Relaxed point defects in ZnMgLiGaTe4 (I-4)

Each is one defect in a periodic cell, named by the atoms that it adds and removes. Nearby atoms may have rearranged, and its site needn't be the most stable one. Unless it was free, the lattice is the bulk crystal's, which may come from another functional.

Li in place of one Te atom (Ga6Li7Mg6Te23Zn6, charge +3), relaxed in r2SCAN:
48
Lattice="3.1497 -9.4491 -6.1391 3.1497 9.4491 -6.1391 9.4491 -3.1497 6.1391" pbc="T T T"
Mg 6.192 -3.254 -9.171
Te 4.533 -1.581 -7.675
Te 7.91 -4.786 -7.611
Te 10.769 -1.411 -7.561
Te 4.46 4.791 -7.573
Li 6.211 -6.326 -6.16
Zn 9.293 -3.172 -6.106
Li 6.028 -0.195 -5.951
Li 12.711 -0.098 -5.985
Te 11.101 -4.519 -4.756
Te 4.705 -4.624 -4.692
Te 4.734 1.733 -4.662
Te 4.622 7.862 -4.729
Te 7.795 -7.982 -4.648
Te 14.197 -1.768 -4.555
Te 7.777 -1.692 -4.584
Te 11.018 1.655 -4.604
Te 7.715 4.756 -4.504
Ga 6.551 -9.936 -3.561
Mg 2.722 -5.912 -3.356
Mg 9.611 -6.189 -3.223
Ga 6.158 -3.133 -3.081
Mg 3.091 0.034 -3.132
Ga 12.532 -3.135 -3.028
Mg 9.371 -0.023 -3.003
Ga 6.229 3.127 -3.012
Mg 9.416 6.384 -2.953
Te 7.631 -4.85 -1.613
Te 1.419 1.645 -1.555
Li 7.973 -7.914 -1.473
Te 10.992 -7.934 -1.529
Te 11.045 -1.653 -1.48
Te 4.74 -1.595 -1.521
Te 7.734 1.635 -1.484
Te 11.059 4.694 -1.489
Li 3.117 -3.193 -0.098
Li 9.312 -3.232 -0.075
Zn 6.294 -0.037 -0.07
Zn 12.492 -6.299 -0.024
Zn 12.453 -0.04 0.044
Li 9.424 3.138 -0.012
Zn 6.526 -5.834 0.519
Te 10.906 -4.815 1.468
Te 7.815 -1.523 1.473
Te 10.864 1.457 1.505
Ga 9.341 -0.041 3.019
Ga 9.422 -6.218 3.094
Zn 9.437 -3.116 6.02

Li in place of one Te atom (Ga6Li7Mg6Te23Zn6, charge -1), loosely relaxed in r2SCAN:
48
Lattice="3.1497 -9.4491 -6.1391 3.1497 9.4491 -6.1391 9.4491 -3.1497 6.1391" pbc="T T T"
Mg 6.365 -3.124 -9.294
Mg 7.078 2.687 -8.672
Te 4.674 4.63 -7.812
Te 10.839 -1.334 -7.693
Te 7.979 -4.687 -7.607
Te 4.631 -1.62 -7.64
Li 8.962 0.502 -6.742
Zn 8.781 3.158 -6.474
Li 6.327 -6.278 -6.16
Zn 9.561 -3.067 -6.212
Zn 3.148 -3.271 -6.093
Li 12.646 -0.051 -5.978
Li 5.94 -0.166 -5.821
Te 4.778 7.844 -4.857
Te 10.922 1.8 -4.8
Te 7.865 -7.969 -4.716
Te 7.913 -1.598 -4.672
Te 11.081 -4.553 -4.615
Te 4.696 1.799 -4.571
Te 7.784 4.783 -4.558
Te 4.766 -4.724 -4.532
Te 14.396 -1.663 -4.405
Ga 5.792 -9.088 -3.273
Mg 9.385 -6.269 -3.102
Ga 6.316 -3.141 -3.113
Mg 3.095 0.041 -3.05
Mg 9.545 0.089 -3.084
Ga 12.58 3.093 -3.132
Ga 12.672 -3.115 -3.049
Ga 6.31 3.26 -3.043
Te 4.859 -1.572 -1.572
Te 11.082 4.693 -1.582
Te 11.08 -7.921 -1.519
Te 7.67 -4.699 -1.504
Te 11.139 -1.608 -1.498
Te 1.416 1.632 -1.487
Te 7.802 1.663 -1.547
Li 3.15 -3.228 -0.193
Zn 12.601 0.097 -0.057
Li 9.428 -3.191 -0.04
Zn 6.329 0.046 -0.048
Li 9.437 3.208 -0.003
Zn 12.538 6.224 0.007
Te 11.006 -4.846 1.481
Te 7.923 -1.459 1.468
Te 10.967 1.51 1.49
Mg 6.253 -3.009 3.116
Ga 9.436 0.019 3.053

Mg in place of one Te atom (Ga6Li6Mg7Te23Zn6, charge +2), relaxed in r2SCAN:
48
Lattice="3.1497 -9.4491 -6.1391 3.1497 9.4491 -6.1391 9.4491 -3.1497 6.1391" pbc="T T T"
Mg 6.299 -3.231 -9.239
Ga 9.057 0.115 -8.925
Te 7.964 -4.819 -7.633
Te 4.666 -1.573 -7.637
Te 10.737 -1.503 -7.586
Te 4.535 4.779 -7.52
Li 6.407 -6.45 -6.21
Li 12.524 -0.121 -6.184
Li 6.375 -0.002 -6.194
Zn 9.45 -3.252 -6.119
Li 6.261 6.339 -6.126
Zn 3.173 9.367 -6.122
Te 14.067 -1.783 -4.651
Te 4.824 1.617 -4.669
Te 7.877 -8.112 -4.586
Te 4.811 -4.719 -4.598
Te 11.07 -4.682 -4.61
Te 7.841 -1.731 -4.637
Te 11.124 1.613 -4.56
Te 7.736 4.666 -4.57
Te 4.735 7.95 -4.58
Mg 2.429 -5.776 -3.612
Mg 9.576 -6.466 -3.131
Mg 3.179 -0.011 -3.08
Ga 12.556 -3.21 -3.018
Ga 6.243 -3.045 -3.045
Mg 9.443 -0.074 -3.024
Ga 6.27 3.079 -3.016
Mg 9.318 6.406 -2.984
Mg 6.023 -6.715 -2.942
Ga 12.543 3.191 -2.941
Te 7.683 -4.848 -1.57
Te 11.145 -8.046 -1.452
Te 11.089 -1.704 -1.457
Te 1.484 1.536 -1.484
Te 7.828 1.612 -1.501
Te 11.038 4.735 -1.49
Te 4.819 -1.605 -1.441
Zn 12.537 -6.284 -0.125
Zn 6.424 -0.027 -0.038
Li 9.483 3.124 0.043
Li 9.467 -3.257 0.087
Zn 12.549 -0.11 0.064
Zn 6.588 -5.949 0.567
Te 7.892 -1.549 1.529
Te 10.959 1.392 1.52
Te 11.026 -4.934 1.569
Ga 9.476 -0.105 3.08

Mg in place of one Te atom (Ga6Li6Mg7Te23Zn6, charge +4), relaxed in r2SCAN:
48
Lattice="3.1497 -9.4491 -6.1391 3.1497 9.4491 -6.1391 9.4491 -3.1497 6.1391" pbc="T T T"
Mg 6.169 -3.267 -9.155
Te 4.532 -1.574 -7.663
Te 7.905 -4.79 -7.608
Te 10.685 -1.352 -7.58
Te 4.4 4.771 -7.581
Li 6.227 -6.332 -6.135
Zn 9.244 -3.191 -6.069
Li 6.144 -0.089 -6.097
Li 12.774 -0.203 -5.939
Te 11.161 -4.456 -4.815
Te 4.594 7.782 -4.796
Te 4.697 -4.618 -4.7
Te 4.751 1.713 -4.687
Te 7.796 -7.977 -4.554
Te 7.745 -1.683 -4.59
Te 11.004 1.637 -4.648
Te 14.298 -1.793 -4.506
Te 7.687 4.779 -4.482
Ga 6.48 -9.974 -3.638
Mg 2.724 -5.882 -3.336
Mg 9.76 -6.038 -3.18
Ga 6.114 -3.101 -3.108
Mg 3.117 0.037 -3.135
Ga 12.562 -3.106 -3.021
Mg 9.343 -0.048 -2.997
Ga 6.209 3.118 -3.018
Mg 9.394 6.392 -2.935
Te 7.594 -4.908 -1.622
Mg 8.082 -7.914 -1.507
Te 11.007 -7.92 -1.51
Te 11.024 -1.668 -1.485
Te 4.739 -1.593 -1.492
Te 1.433 1.636 -1.54
Te 7.723 1.638 -1.487
Te 11.028 4.685 -1.5
Li 3.11 -3.244 -0.155
Li 9.281 -3.24 -0.074
Zn 6.312 -0.027 -0.052
Zn 12.507 -6.238 0.034
Li 9.418 3.112 -0.019
Zn 12.423 -0.073 0.071
Zn 6.495 -5.813 0.574
Te 10.888 -4.786 1.479
Te 7.797 -1.535 1.492
Te 10.847 1.446 1.516
Ga 9.36 -0.085 3.01
Ga 9.422 -6.2 3.094
Zn 9.444 -3.148 5.992

Mg in place of one Te atom (Ga6Li6Mg7Te23Zn6, charge -2), relaxed in r2SCAN:
48
Lattice="3.1497 -9.4491 -6.1391 3.1497 9.4491 -6.1391 9.4491 -3.1497 6.1391" pbc="T T T"
Mg 6.288 -3.078 -9.156
Mg 6.322 3.18 -9.034
Te 11.189 -1.469 -7.739
Te 7.988 -4.629 -7.544
Te 4.62 -1.478 -7.529
Te 4.603 4.784 -7.5
Zn 7.961 3.208 -6.942
Li 6.397 0.677 -6.576
Mg 9.7 0.982 -6.642
Li 6.26 -6.277 -6.166
Zn 9.581 -2.872 -6.238
Zn 3.187 -3.25 -6.068
Zn 3.188 9.362 -6.115
Te 8.077 -0.965 -5.163
Te 7.829 -8.009 -4.795
Te 4.718 -4.741 -4.589
Te 4.727 1.718 -4.575
Te 4.786 7.911 -4.637
Te 10.882 -4.528 -4.548
Te 7.882 4.542 -4.545
Te 14.277 -1.791 -4.432
Te 11.33 1.408 -4.371
Ga 6.781 -3.266 -3.181
Mg 9.287 -6.402 -3.088
Ga 6.06 -9.168 -3.041
Ga 12.539 -3.188 -2.984
Mg 3.212 -0.093 -3.006
Mg 9.465 -0.008 -2.971
Ga 6.242 3.239 -3.003
Ga 12.664 3.156 -2.979
Te 11.13 -7.916 -1.558
Te 4.883 -1.748 -1.575
Te 1.454 1.565 -1.533
Te 7.739 1.64 -1.494
Te 11.092 4.676 -1.485
Te 11.017 -1.739 -1.365
Te 7.424 -5.459 -1.262
Li 9.193 -3.539 -0.084
Zn 6.216 -0.061 -0.119
Li 9.726 -9.58 0.121
Li 3.258 -3.148 0.076
Zn 12.508 -0.005 0.063
Li 9.328 3.222 0.076
Te 7.958 -1.496 1.373
Te 11.002 -4.86 1.533
Te 10.941 1.524 1.553
Mg 6.41 -3.152 2.984
Ga 9.424 -0.049 3.042

Mg in place of one Te atom (Ga6Li6Mg7Te23Zn6, charge +3, atomic moments summing to 0.6 μB), relaxed in r2SCAN:
48
Lattice="3.1497 -9.4491 -6.1391 3.1497 9.4491 -6.1391 9.4491 -3.1497 6.1391" pbc="T T T"
Mg 6.207 -3.246 -9.158
Te 7.906 -4.786 -7.579
Te 4.524 -1.585 -7.646
Te 4.388 4.759 -7.615
Te 10.673 -1.355 -7.533
Li 6.097 6.295 -6.251
Li 6.216 -6.309 -6.103
Zn 9.286 -3.171 -6.061
Li 12.719 -0.241 -5.976
Li 6.108 -0.128 -6.033
Te 11.172 -4.467 -4.783
Te 4.682 -4.584 -4.67
Te 4.734 1.722 -4.653
Te 10.977 1.669 -4.701
Te 4.545 7.879 -4.668
Te 7.827 -7.893 -4.557
Te 7.752 -1.693 -4.56
Te 14.265 -1.792 -4.519
Te 7.648 4.823 -4.502
Mg 9.716 -6.145 -3.297
Mg 2.734 -5.92 -3.343
Mg 3.116 0.043 -3.068
Ga 6.127 -3.105 -3.048
Ga 12.566 -3.11 -3.004
Mg 9.379 -0.028 -3.033
Ga 6.214 3.151 -3.01
Mg 9.342 6.46 -2.896
Mg 7.976 -8.005 -1.638
Te 7.606 -4.911 -1.622
Te 10.973 -7.921 -1.501
Te 11.018 -1.659 -1.48
Te 1.412 1.643 -1.501
Te 7.77 1.661 -1.524
Te 11.008 4.698 -1.536
Te 4.759 -1.574 -1.419
Li 9.281 -3.234 -0.064
Zn 12.472 -6.243 0.029
Zn 6.331 0.089 -0.007
Li 9.446 3.125 -0.012
Zn 12.419 -0.058 0.076
Zn 6.47 -5.761 0.557
Te 10.896 -4.77 1.506
Te 7.796 -1.508 1.502
Te 10.851 1.45 1.547
Ga 3.862 -1.013 2.07
Ga 9.348 -0.072 3.045
Ga 9.39 -6.209 3.07
Zn 9.446 -3.194 6.017

Mg in place of one Te atom (Ga6Li6Mg7Te23Zn6, charge +1, atomic moments summing to 0.6 μB), relaxed in r2SCAN:
48
Lattice="3.1497 -9.4491 -6.1391 3.1497 9.4491 -6.1391 9.4491 -3.1497 6.1391" pbc="T T T"
Mg 6.281 -3.216 -9.216
Ga 9.06 0.138 -8.906
Te 10.823 -1.514 -7.698
Te 7.969 -4.786 -7.625
Te 4.616 -1.583 -7.622
Te 4.604 4.767 -7.472
Li 6.338 0.122 -6.323
Li 6.352 -6.412 -6.211
Zn 9.468 -3.137 -6.161
Li 12.535 -0.143 -6.19
Zn 3.185 9.355 -6.122
Zn 9.833 3.336 -5.508
Te 7.906 -1.481 -4.841
Te 4.795 1.637 -4.661
Te 7.846 -8.055 -4.587
Te 4.729 -4.769 -4.592
Te 10.986 -4.665 -4.607
Te 14.049 -1.833 -4.645
Te 7.801 4.571 -4.598
Te 4.733 7.946 -4.561
Te 11.212 1.503 -4.425
Mg 2.425 -5.851 -3.581
Mg 9.532 -6.455 -3.065
Ga 6.36 -2.967 -3.112
Mg 3.174 -0.019 -3.077
Mg 9.376 6.364 -3.071
Ga 12.513 -3.243 -3.022
Mg 9.41 -0.087 -2.992
Ga 6.263 3.095 -3.012
Mg 6.019 -6.658 -2.915
Ga 12.61 3.168 -2.899
Te 11.133 -8.054 -1.469
Te 7.707 -4.967 -1.457
Te 1.468 1.53 -1.511
Te 7.795 1.62 -1.477
Te 11.054 4.717 -1.495
Te 11.076 -1.722 -1.434
Te 4.768 -1.572 -1.448
Zn 12.544 -6.348 -0.076
Zn 6.327 -0.012 -0.045
Li 9.44 -3.303 0.069
Li 3.177 -3.101 0.074
Zn 12.536 -0.084 0.058
Li 9.443 3.151 0.053
Te 7.898 -1.525 1.468
Te 10.946 1.415 1.519
Te 11.021 -4.942 1.571
Ga 9.458 -0.105 3.065

Mg in place of one Te atom (Ga6Li6Mg7Te23Zn6, charge -1, atomic moments summing to 0.4 μB), relaxed in r2SCAN:
48
Lattice="3.1497 -9.4491 -6.1391 3.1497 9.4491 -6.1391 9.4491 -3.1497 6.1391" pbc="T T T"
Ga 9.089 0.139 -9.257
Mg 6.334 -3.124 -9.212
Mg 6.553 3.105 -8.93
Te 7.984 -4.697 -7.565
Te 11.083 -1.568 -7.619
Te 4.687 -1.503 -7.583
Te 4.642 4.728 -7.644
Zn 8.226 3.081 -6.756
Mg 9.391 0.551 -6.66
Li 6.347 0.381 -6.314
Li 6.333 -6.318 -6.134
Zn 3.159 -3.172 -6.138
Zn 9.56 -3.092 -6.125
Zn 3.17 9.373 -6.132
Li 12.749 -0.076 -5.949
Te 7.889 -1.481 -4.761
Te 4.785 7.819 -4.778
Te 7.827 -8.032 -4.67
Te 4.747 -4.66 -4.651
Te 11.059 1.694 -4.653
Te 4.754 1.746 -4.587
Te 7.858 4.628 -4.554
Te 11.026 -4.61 -4.522
Te 14.353 -1.72 -4.437
Ga 6.337 -3.151 -3.141
Mg 3.143 0.016 -3.067
Mg 9.315 -6.323 -3.043
Ga 12.634 -3.146 -3.009
Mg 9.523 0.057 -3.044
Ga 6.29 3.236 -3.013
Te 4.857 -1.596 -1.563
Te 11.099 -7.909 -1.503
Te 7.481 -4.873 -1.487
Te 11.111 -1.638 -1.456
Te 1.448 1.617 -1.496
Te 7.787 1.649 -1.505
Te 11.133 4.662 -1.511
Li 9.328 -3.306 -0.102
Li 3.254 -3.225 -0.057
Zn 6.302 0.031 -0.033
Zn 12.578 0.035 0.024
Li 9.415 3.197 0.044
Te 7.951 -1.468 1.443
Te 11 -4.818 1.487
Te 10.97 1.503 1.536
Mg 6.398 -3.149 3.038
Ga 9.502 -6.323 3.069
Ga 9.428 0.005 3.07

Zn in place of one Te atom (Ga6Li6Mg6Te23Zn7, charge +2), relaxed in r2SCAN:
48
Lattice="3.1497 -9.4491 -6.1391 3.1497 9.4491 -6.1391 9.4491 -3.1497 6.1391" pbc="T T T"
Mg 5.87 3.377 -9.381
Mg 6.31 -3.196 -9.225
Te 7.973 -4.775 -7.624
Te 4.629 -1.618 -7.618
Te 10.751 -1.381 -7.587
Te 4.552 4.79 -7.483
Li 6.392 -6.393 -6.181
Zn 9.441 -3.17 -6.142
Li 12.583 -0.058 -6.133
Li 6.273 6.368 -6.083
Zn 3.156 9.423 -6.141
Li 6.211 -0.146 -6.011
Zn 9.714 3.481 -5.535
Te 7.96 -8.078 -4.733
Te 11.064 -4.632 -4.645
Te 14.083 -1.763 -4.602
Te 7.842 -1.747 -4.574
Te 4.793 1.656 -4.629
Te 4.735 8.024 -4.584
Te 4.799 -4.787 -4.549
Te 11.125 1.61 -4.538
Te 7.747 4.698 -4.523
Mg 9.588 -6.451 -3.173
Ga 6.169 -9.268 -3.068
Mg 3.172 -0.02 -3.058
Ga 12.557 -3.221 -3.009
Ga 6.232 -3.122 -3.036
Mg 9.46 -0.073 -2.997
Ga 6.278 3.097 -2.991
Ga 12.581 3.178 -2.955
Mg 9.346 6.442 -2.951
Zn 5.904 -6.853 -2.793
Te 7.594 -4.99 -1.617
Te 11.132 -8.044 -1.502
Te 4.837 -1.633 -1.452
Te 1.499 1.568 -1.478
Te 7.845 1.617 -1.495
Te 11.069 4.734 -1.489
Te 11.097 -1.716 -1.434
Zn 12.542 -6.383 -0.068
Zn 6.477 -0.089 -0.062
Li 9.454 -3.339 0.037
Li 9.485 3.148 0.038
Zn 12.537 -0.08 0.067
Te 7.94 -1.591 1.515
Te 10.964 1.427 1.521
Te 11.041 -4.946 1.562
Ga 9.49 -0.097 3.061

Zn in place of one Te atom (Ga6Li6Mg6Te23Zn7, charge +4), relaxed in r2SCAN:
48
Lattice="3.1497 -9.4491 -6.1391 3.1497 9.4491 -6.1391 9.4491 -3.1497 6.1391" pbc="T T T"
Ga 9.653 -0.604 -9.479
Mg 6.223 -3.314 -9.149
Te 4.656 -1.53 -7.666
Te 7.908 -4.859 -7.569
Te 4.543 4.747 -7.551
Te 10.792 -1.6 -7.452
Li 6.259 -6.47 -6.247
Li 6.238 6.275 -6.16
Li 12.511 -0.012 -6.149
Zn 9.332 -3.339 -6.012
Li 6.257 -0.083 -6.043
Zn 9.652 3.52 -5.512
Te 13.996 -1.777 -4.688
Te 4.808 1.668 -4.666
Te 4.588 7.894 -4.655
Te 11.017 -4.71 -4.553
Te 4.794 -4.628 -4.571
Te 7.857 -1.688 -4.574
Te 11.067 1.636 -4.564
Te 7.83 -8.096 -4.487
Te 7.694 4.727 -4.495
Mg 2.522 -5.899 -3.541
Zn 6.531 -6.144 -3.429
Mg 3.163 0.02 -3.142
Ga 12.516 -3.186 -3.017
Ga 6.225 -2.946 -3
Mg 9.458 -0.025 -2.964
Ga 6.232 3.095 -2.999
Ga 12.565 3.146 -2.969
Mg 9.647 -6.42 -2.901
Mg 9.401 6.292 -2.903
Te 7.631 -4.788 -1.497
Te 1.45 1.521 -1.541
Te 7.822 1.675 -1.472
Te 11.193 -8.087 -1.393
Te 11.081 -1.689 -1.439
Te 4.735 -1.561 -1.422
Te 11.071 4.637 -1.446
Zn 12.453 -6.158 -0.22
Zn 6.559 -0.157 -0.222
Zn 12.549 -0.09 0.037
Li 9.452 3.138 0.111
Li 9.493 -3.175 0.161
Te 10.946 1.395 1.495
Te 11.012 -4.929 1.564
Te 7.815 -1.535 1.576
Ga 9.474 -0.081 3.04
Zn 9.376 -3.128 6.063

Zn in place of one Te atom (Ga6Li6Mg6Te23Zn7, charge -2), relaxed in r2SCAN:
48
Lattice="3.1497 -9.4491 -6.1391 3.1497 9.4491 -6.1391 9.4491 -3.1497 6.1391" pbc="T T T"
Zn 6.332 -0.056 -12.217
Mg 6.336 -3.084 -9.203
Mg 6.271 3.127 -9.174
Ga 9.384 0.177 -9.077
Zn 8.183 1.949 -7.971
Te 10.979 -1.574 -7.641
Te 4.735 -1.359 -7.627
Te 4.655 4.761 -7.584
Te 7.92 -4.735 -7.547
Li 6.661 0.529 -6.259
Zn 3.198 -3.031 -6.22
Li 6.304 -6.36 -6.061
Zn 9.503 -3.105 -6.124
Zn 8.823 2.512 -5.749
Te 7.935 -8.089 -4.759
Te 4.666 -4.61 -4.75
Te 7.822 -1.651 -4.669
Te 14.109 -1.665 -4.695
Te 11.021 -4.64 -4.562
Te 4.784 1.717 -4.612
Te 11.128 1.72 -4.604
Te 4.823 7.949 -4.637
Te 7.829 4.664 -4.506
Ga 6.291 -3.26 -3.157
Mg 9.337 -6.37 -3.107
Ga 12.613 -3.114 -3.087
Mg 3.187 -0.011 -3.077
Mg 9.506 0.001 -3.147
Ga 12.651 3.126 -3.018
Ga 6.253 3.238 -2.995
Mg 9.497 6.307 -3.004
Te 7.377 -5.078 -1.573
Te 4.884 -1.656 -1.564
Te 7.83 1.631 -1.569
Te 11.154 -7.874 -1.549
Te 11.083 -1.65 -1.483
Te 1.48 1.59 -1.501
Te 11.159 4.683 -1.475
Li 9.265 -3.414 -0.172
Zn 6.404 -0.033 -0.091
Li 9.435 -9.423 -0.037
Li 3.211 -3.159 0.016
Zn 12.585 0 0.006
Li 9.434 3.174 0.025
Te 10.994 -4.8 1.49
Te 7.967 -1.539 1.46
Te 10.996 1.487 1.533
Ga 9.458 -0.027 3.058

Zn in place of one Te atom (Ga6Li6Mg6Te23Zn7, charge +3, atomic moments summing to 0.5 μB), relaxed in r2SCAN:
48
Lattice="3.1497 -9.4491 -6.1391 3.1497 9.4491 -6.1391 9.4491 -3.1497 6.1391" pbc="T T T"
Mg 6.275 -3.203 -9.222
Te 7.954 -4.752 -7.626
Te 4.622 -1.596 -7.628
Te 10.752 -1.362 -7.544
Te 4.513 4.826 -7.456
Li 6.358 -6.397 -6.276
Zn 9.412 -3.177 -6.117
Li 12.559 -0.019 -6.086
Li 6.269 6.354 -6.083
Li 6.209 -0.144 -5.999
Zn 9.674 3.488 -5.496
Te 7.993 -8.049 -4.777
Te 4.793 -4.82 -4.56
Te 11.063 -4.614 -4.642
Te 7.827 -1.751 -4.552
Te 14.062 -1.746 -4.602
Te 4.793 1.674 -4.645
Te 4.695 8.041 -4.602
Te 11.077 1.621 -4.495
Te 7.727 4.731 -4.488
Mg 2.586 -5.95 -3.316
Ga 6.287 -9.401 -3.167
Zn 6.166 -6.768 -3.193
Mg 9.631 -6.416 -3.132
Mg 3.16 -0.015 -3.114
Ga 12.54 -3.193 -2.999
Ga 6.228 -3.146 -3.036
Mg 9.426 -0.07 -2.956
Ga 6.243 3.115 -2.995
Ga 12.549 3.194 -2.939
Mg 9.339 6.439 -2.921
Te 7.55 -5.043 -1.613
Te 11.116 -8.073 -1.497
Te 4.791 -1.652 -1.486
Te 1.477 1.558 -1.528
Te 7.807 1.655 -1.47
Te 11.05 4.748 -1.468
Te 11.077 -1.709 -1.418
Zn 6.523 -0.195 -0.188
Zn 12.494 -6.342 -0.148
Li 9.458 -3.337 0.055
Zn 12.52 -0.078 0.066
Li 9.478 3.161 0.055
Te 7.9 -1.597 1.514
Te 10.946 1.432 1.511
Te 11.031 -4.974 1.558
Ga 9.471 -0.088 3.033
Zn 9.427 -3.129 6.113

Zn in place of one Te atom (Ga6Li6Mg6Te23Zn7, charge -1, atomic moments summing to 0.4 μB), relaxed in r2SCAN:
48
Lattice="3.1497 -9.4491 -6.1391 3.1497 9.4491 -6.1391 9.4491 -3.1497 6.1391" pbc="T T T"
Mg 6.329 -3.105 -9.195
Mg 6.298 3.132 -9.156
Zn 8.387 1.873 -7.883
Te 10.914 -1.468 -7.656
Te 4.731 -1.408 -7.595
Te 4.613 4.744 -7.619
Te 7.929 -4.731 -7.538
Zn 3.185 -3.099 -6.202
Li 6.654 0.416 -6.165
Li 6.301 -6.366 -6.104
Zn 9.517 -3.089 -6.145
Zn 3.162 9.406 -6.121
Zn 8.874 2.811 -5.776
Te 7.936 -8.081 -4.793
Te 4.7 -4.652 -4.708
Te 4.792 7.928 -4.69
Te 11.045 -4.618 -4.589
Te 7.843 -1.665 -4.65
Te 14.142 -1.673 -4.64
Te 4.789 1.706 -4.606
Te 11.054 1.711 -4.626
Te 7.763 4.743 -4.448
Ga 6.196 -9.289 -3.119
Mg 9.367 -6.362 -3.138
Ga 6.288 -3.233 -3.144
Ga 12.622 -3.142 -3.055
Mg 3.166 -0.027 -3.092
Mg 9.508 -0.024 -3.087
Ga 12.599 3.13 -3.053
Ga 6.237 3.213 -2.969
Te 11.146 -7.888 -1.56
Te 7.45 -5.015 -1.584
Te 4.872 -1.658 -1.566
Te 11.099 -1.671 -1.462
Te 1.47 1.585 -1.522
Te 7.824 1.628 -1.548
Te 11.127 4.679 -1.488
Li 9.29 -3.396 -0.145
Zn 6.407 -0.061 -0.098
Li 9.449 -9.416 -0.01
Li 3.186 -3.169 -0.039
Zn 12.582 -0.019 0.019
Li 9.44 3.162 0.032
Te 10.979 -4.842 1.483
Te 7.961 -1.547 1.461
Te 10.999 1.48 1.527
Ga 9.453 -0.029 3.042
Mg 6.327 -3.071 3.17

Ga in place of one Te atom (Ga7Li6Mg6Te23Zn6, charge +1), relaxed in r2SCAN:
48
Lattice="3.1497 -9.4491 -6.1391 3.1497 9.4491 -6.1391 9.4491 -3.1497 6.1391" pbc="T T T"
Mg 6.326 -3.184 -9.215
Te 4.66 -1.534 -7.666
Te 7.972 -4.764 -7.596
Te 10.82 -1.449 -7.631
Ga 8.766 1.548 -7.568
Te 4.579 4.831 -7.552
Zn 3.182 -3.151 -6.177
Li 12.598 -0.051 -6.166
Li 6.35 -6.367 -6.135
Zn 9.477 -3.165 -6.128
Li 6.14 -0.172 -5.884
Zn 9.369 3.122 -5.829
Te 7.913 -8.063 -4.731
Te 4.803 -4.656 -4.671
Te 4.754 7.887 -4.731
Te 11.056 -4.64 -4.604
Te 14.13 -1.753 -4.645
Te 7.895 -1.715 -4.572
Te 4.797 1.735 -4.621
Te 11.168 1.671 -4.559
Te 7.83 4.695 -4.51
Mg 2.61 -5.822 -3.531
Ga 6.194 -9.434 -3.249
Mg 9.449 -6.382 -3.1
Mg 3.188 0.017 -3.074
Ga 6.294 -3.185 -3.041
Ga 12.568 -3.162 -3.037
Mg 9.512 -0.004 -3.024
Ga 6.311 3.17 -2.994
Te 11.148 -7.949 -1.495
Te 7.655 -4.875 -1.523
Te 4.874 -1.613 -1.516
Te 1.496 1.606 -1.501
Te 7.838 1.632 -1.504
Te 11.077 4.732 -1.489
Te 11.121 -1.664 -1.447
Li 9.4 -3.295 -0.036
Li 3.257 -3.166 -0.025
Zn 0.042 -0.032 -0.047
Zn 6.418 -0.04 -0.048
Zn 12.564 -0.02 0.031
Li 9.466 3.162 0.043
Te 11.032 -4.841 1.516
Te 7.959 -1.527 1.49
Te 10.98 1.462 1.52
Ga 9.449 -6.206 3.135
Mg 6.29 -3.025 3.145
Ga 9.464 -0.035 3.063

Ga in place of one Te atom (Ga7Li6Mg6Te23Zn6, charge +3), relaxed in r2SCAN:
48
Lattice="3.1497 -9.4491 -6.1391 3.1497 9.4491 -6.1391 9.4491 -3.1497 6.1391" pbc="T T T"
Mg 6.261 -3.246 -9.16
Te 7.96 -4.811 -7.606
Te 4.646 -1.547 -7.629
Te 10.829 -1.511 -7.527
Te 4.531 4.794 -7.506
Li 6.303 -6.368 -6.194
Zn 9.395 -3.261 -6.07
Li 12.58 -0.016 -6.14
Li 6.262 6.331 -6.139
Li 6.26 -0.086 -6.04
Te 7.895 -8.027 -4.663
Te 4.797 -4.676 -4.614
Te 11.066 -4.652 -4.602
Te 7.855 -1.716 -4.584
Te 14.072 -1.738 -4.637
Te 4.793 1.656 -4.646
Te 4.644 7.97 -4.64
Te 11.091 1.622 -4.539
Te 7.727 4.695 -4.54
Mg 2.54 -5.822 -3.496
Ga 6.553 -9.84 -3.38
Mg 3.155 -0.019 -3.11
Mg 9.589 -6.391 -3.04
Ga 12.556 -3.174 -3.006
Ga 6.237 -3.075 -3.042
Mg 9.446 -0.054 -2.97
Ga 6.263 3.089 -3.009
Ga 12.56 3.185 -2.955
Mg 9.411 6.342 -2.977
Ga 5.721 -6.911 -2.78
Te 7.607 -4.904 -1.597
Te 11.157 -8.021 -1.462
Te 4.8 -1.608 -1.464
Te 1.495 1.584 -1.532
Te 7.819 1.645 -1.474
Te 11.071 4.71 -1.453
Te 11.089 -1.696 -1.429
Zn 12.544 -6.274 -0.094
Zn 6.454 -0.083 -0.107
Li 9.414 -3.281 0.027
Zn 12.538 -0.083 0.063
Li 9.465 3.148 0.064
Zn 6.565 -5.939 0.586
Te 10.986 -4.916 1.543
Te 7.89 -1.542 1.52
Te 10.962 1.434 1.51
Ga 9.468 -0.059 3.045
Zn 9.427 -3.083 6.063
